Relaxed structures from a DFT study of these cases:
- solid Pt(C8H8F6NO2)2 (C8H8F6NO2 has SMILES COCCN=C(C=C([O-])C(F)(F)F)C(F)(F)F); molecular crystal, 2 formula units per primitive cell, hypothetical packing copied from the Pd analogue, an ordered model of a disordered crystal
- gaseous Pt(C8H8F6NO2)2 (C8H8F6NO2 has SMILES COCCN=C(C=C([O-])C(F)(F)F)C(F)(F)F); 2 formula units per primitive cell, hypothetical packing copied from the Pd analogue, an ordered model of a disordered crystal

They can include metastable forms, forms that only their symmetry keeps from distorting, and reference structures, such as a clean host or a free molecule. Many lattices were held, and may come from another functional.

The crystal (Pt(C8H8F6NO2)2), relaxed in rev-vdW-DF2 with the lattice free:
{"group": "P-1", "cell": {"a": 8.741, "b": 9.438, "c": 13.601, "alpha": 72.04, "beta": 86.34, "gamma": 80.52}, "sites": [["C", "2i", 0.0202, 0.3148, 0.3267], ["C", "2i", 0.1034, 0.5656, 0.2909], ["C", "2i", 0.1327, 0.8241, 0.2881], ["C", "2i", 0.1436, 0.4187, 0.2903], ["C", "2i", 0.1895, 0.3373, 0.9894], ["C", "2i", 0.206, 0.6734, 0.2707], ["C", "2i", 0.2455, 0.9747, 0.5584], ["C", "2i", 0.2683, 0.5915, 0.9607], ["C", "2i", 0.2793, 0.8602, 0.9416], ["C", "2i", 0.2918, 0.4572, 0.9385], ["C", "2i", 0.3417, 0.7183, 0.9086], ["C", "2i", 0.3486, 0.3889, 0.5157], ["C", "2i", 0.4102, 0.2981, 0.6923], ["C", "2i", 0.4551, 0.7653, 0.2331], ["C", "2i", 0.4612, 0.9118, 0.6665], ["C", "2i", 0.4921, 0.1359, 0.2208], ["F", "2i", 0.0116, 0.7103, 0.5698], ["F", "2i", 0.021, 0.1715, 0.6885], ["F", "2i", 0.0657, 0.1793, 0.3112], ["F", "2i", 0.0911, 0.3268, 0.9184], ["F", "2i", 0.101, 0.3671, 0.0688], ["F", "2i", 0.1166, 0.6224, 0.7234], ["F", "2i", 0.1457, 0.9434, 0.2021], ["F", "2i", 0.1738, 0.8319, 0.0203], ["F", "2i", 0.1997, 0.8492, 0.368], ["F", "2i", 0.2086, 0.9758, 0.8637], ["F", "2i", 0.2752, 0.1986, 0.0273], ["F", "2i", 0.3964, 0.9114, 0.9768], ["H", "2i", 0.0156, 0.4007, 0.6873], ["H", "2i", 0.1184, 0.9992, 0.5601], ["H", "2i", 0.1801, 0.6043, 0.0184], ["H", "2i", 0.2511, 0.3232, 0.5279], ["H", "2i", 0.2827, 0.8748, 0.5315], ["H", "2i", 0.2916, 0.0724, 0.5037], ["H", "2i", 0.3038, 0.5037, 0.5201], ["H", "2i", 0.3247, 0.2181, 0.7126], ["H", "2i", 0.3516, 0.4079, 0.6992], ["H", "2i", 0.3651, 0.1522, 0.2171], ["H", "2i", 0.391, 0.8652, 0.2496], ["H", "2i", 0.4011, 0.3982, 0.4388], ["H", "2i", 0.4614, 0.9543, 0.8124], ["H", "2i", 0.4839, 0.9882, 0.3764], ["H", "2i", 0.4967, 0.1798, 0.3682], ["H", "2i", 0.4982, 0.1997, 0.8461], ["N", "2i", 0.3517, 0.6536, 0.2395], ["N", "2i", 0.454, 0.7215, 0.8389], ["O", "2i", 0.2744, 0.3521, 0.2649], ["O", "2i", 0.2971, 0.9473, 0.6607], ["O", "2i", 0.3905, 0.4132, 0.8748], ["O", "2i", 0.4675, 0.3153, 0.5895], ["Pt", "2i", 0.4471, 0.4663, 0.1994]]}

A free molecule (16 C, 12 F, 16 H, 2 N, 4 O and 1 Pt atoms), relaxed in rev-vdW-DF2:
51
pbc="F F F"
H 0.304 -4.516 -0.807
H -0.35 2.788 3.639
H 2.025 0 -4.322
H 1.387 1.235 -3.179
H 3.137 1.211 -3.593
H -1.921 3.871 -2.025
H -3.032 2.686 -2.794
H -1.292 2.281 -2.584
H 1.948 0.999 -0.882
H 3.712 0.836 -1.176
H -1.912 0.355 -1.338
H -3.67 0.717 -1.37
H 3.686 -1.465 -0.316
H 3.097 -0.316 0.903
H -3.698 1.005 1.07
H -3.122 -0.613 0.62
F -2.878 -3.141 -1.86
F -3.123 -3.795 0.222
F -1.934 -5.003 -1.174
F 3.061 1.494 3.55
F 2.876 3.049 2.011
F 1.888 3.305 3.957
F 3.389 -3.21 -1.726
F 3.607 -3.565 0.44
F 2.432 -4.931 -0.787
F -3.393 3.052 1.984
F -3.668 1.292 3.284
F -2.484 2.992 3.966
O 2.477 -0.358 -2.37
O -2.424 2.307 -0.825
O -1.336 -1.725 -0.036
O 1.311 0.802 1.549
C 0.249 -3.476 -0.504
C -0.287 2.042 2.854
C -1.002 -2.916 -0.416
C 0.969 1.69 2.426
C 1.469 -2.776 -0.318
C -1.501 1.574 2.287
N 1.587 -1.523 0.072
N -1.61 0.656 1.349
C 2.247 0.577 -3.415
C -2.156 2.805 -2.129
C -2.234 -3.729 -0.81
C 2.198 2.394 2.999
C 2.729 -3.616 -0.608
C -2.766 2.235 2.872
C 2.752 0.28 -1.131
C -2.72 0.918 -0.832
C 2.864 -0.794 -0.056
C -2.874 0.455 0.612
Pt -0.012 -0.436 0.714

A free molecule (16 C, 12 F, 16 H, 2 N, 4 O and 1 Pt atoms), relaxed in rev-vdW-DF2:
51
pbc="F F F"
H -1.558 -2.993 -3.113
H 0.678 4.513 0.499
H -1.343 -3.598 2.853
H -0.51 -2.014 3.039
H -2.107 -2.288 3.818
H 3.429 -0.002 3.337
H 4.167 -1.268 2.297
H 2.384 -1.222 2.525
H -1.428 -0.15 1.892
H -3.101 -0.403 2.49
H 2.123 -1.05 0.172
H 3.881 -0.942 -0.177
H -3.889 -0.868 0.207
H -3.159 0.745 0.325
H 3.612 1.348 -1.031
H 2.615 0.194 -1.94
F 2.026 -3.229 -2.614
F 1.702 -1.807 -4.255
F 0.454 -3.608 -4.102
F -2.923 3.914 0.631
F -2.051 3.272 2.541
F -1.313 5.091 1.552
F -3.922 -2.993 -0.559
F -4.56 -1.336 -1.867
F -3.681 -3.139 -2.722
F 3.857 3.105 0.367
F 3.341 3.441 -1.751
F 2.69 4.851 -0.221
O -2.141 -2.099 1.731
O 3.176 0.312 1.342
O 0.712 -0.909 -1.859
O -1.218 1.783 0.357
C -1.236 -2.19 -2.458
C 0.493 3.473 0.253
C 0.094 -1.849 -2.497
C -0.739 2.963 0.583
C -2.195 -1.633 -1.572
C 1.562 2.724 -0.304
N -1.982 -0.646 -0.726
N 1.509 1.461 -0.676
C -1.492 -2.513 2.926
C 3.295 -0.599 2.426
C 1.064 -2.634 -3.378
C -1.754 3.826 1.328
C -3.591 -2.282 -1.67
C 2.871 3.526 -0.469
C -2.372 -0.698 1.707
C 2.981 -0.354 0.103
C -2.949 -0.331 0.345
C 2.737 0.696 -0.973
Pt -0.239 0.413 -0.71
